Relaxed crystal structures

CaIrGeH (P4/nmm), relaxed in r2SCAN:
{"group": "P4/nmm", "origin": 2, "cell": {"a": 4.073, "c": 7.769}, "sites": [["Ca", "2c", 0.25, 0.25, 0.3558], ["Ir", "2a", 0.75, 0.25, 0], ["Ge", "2c", 0.25, 0.25, 0.8246], ["H", "2b", 0.75, 0.25, 0.5]]}

NaPdGeH (P4/nmm), relaxed in r2SCAN:
{"group": "P4/nmm", "origin": 2, "cell": {"a": 4.03, "c": 7.836}, "sites": [["Na", "2c", 0.25, 0.25, 0.39], ["Pd", "2a", 0.75, 0.25, 0], ["Ge", "2c", 0.25, 0.25, 0.8076], ["H", "2b", 0.75, 0.25, 0.5]]}

LaScGeH (I4/mmm), relaxed in r2SCAN:
{"group": "I4/mmm", "cell": {"a": 4.309, "c": 17.188}, "sites": [["La", "4e", 0, 0, 0.3208], ["Sc", "4c", 0, 0.5, 0], ["Ge", "4e", 0, 0, 0.108], ["H", "4d", 0, 0.5, 0.25]]}

LaAlGeH (P3m1), relaxed in PBEsol:
{"group": "P3m1", "cell": {"a": 4.271, "c": 4.444}, "sites": [["La", "1a", 0, 0, 0], ["Ge", "1b", "1/3", "2/3", 0.4515], ["Al", "1c", "2/3", "1/3", 0.5015], ["H", "1c", "2/3", "1/3", 0.9089]]}

MgRhGeH (P4/nmm), relaxed in PBEsol:
{"group": "P4/nmm", "origin": 2, "cell": {"a": 3.971, "c": 6.761}, "sites": [["Mg", "2c", 0.25, 0.25, 0.3585], ["Rh", "2a", 0.75, 0.25, 0], ["Ge", "2c", 0.25, 0.25, 0.7922], ["H", "2b", 0.75, 0.25, 0.5]]}

SrRhGeH (P4/nmm), relaxed in r2SCAN:
{"group": "P4/nmm", "origin": 2, "cell": {"a": 4.131, "c": 8.588}, "sites": [["Sr", "2c", 0.25, 0.25, 0.3447], ["Rh", "2a", 0.75, 0.25, 0], ["Ge", "2c", 0.25, 0.25, 0.8497], ["H", "2b", 0.75, 0.25, 0.5]]}

LaAlGeH (P4/nmm), relaxed in PBEsol:
{"group": "P4/nmm", "origin": 2, "cell": {"a": 4.114, "c": 8.188}, "sites": [["La", "2c", 0.25, 0.25, 0.3371], ["Al", "2a", 0.75, 0.25, 0], ["Ge", "2c", 0.25, 0.25, 0.7997], ["H", "2b", 0.75, 0.25, 0.5]]}

CaRhGeH (P4/nmm), relaxed in r2SCAN:
{"group": "P4/nmm", "origin": 2, "cell": {"a": 4.157, "c": 7.704}, "sites": [["Ca", "2c", 0.25, 0.25, 0.353], ["Ge", "2a", 0.75, 0.25, 0], ["Rh", "2c", 0.25, 0.25, 0.8379], ["H", "2b", 0.75, 0.25, 0.5]]}
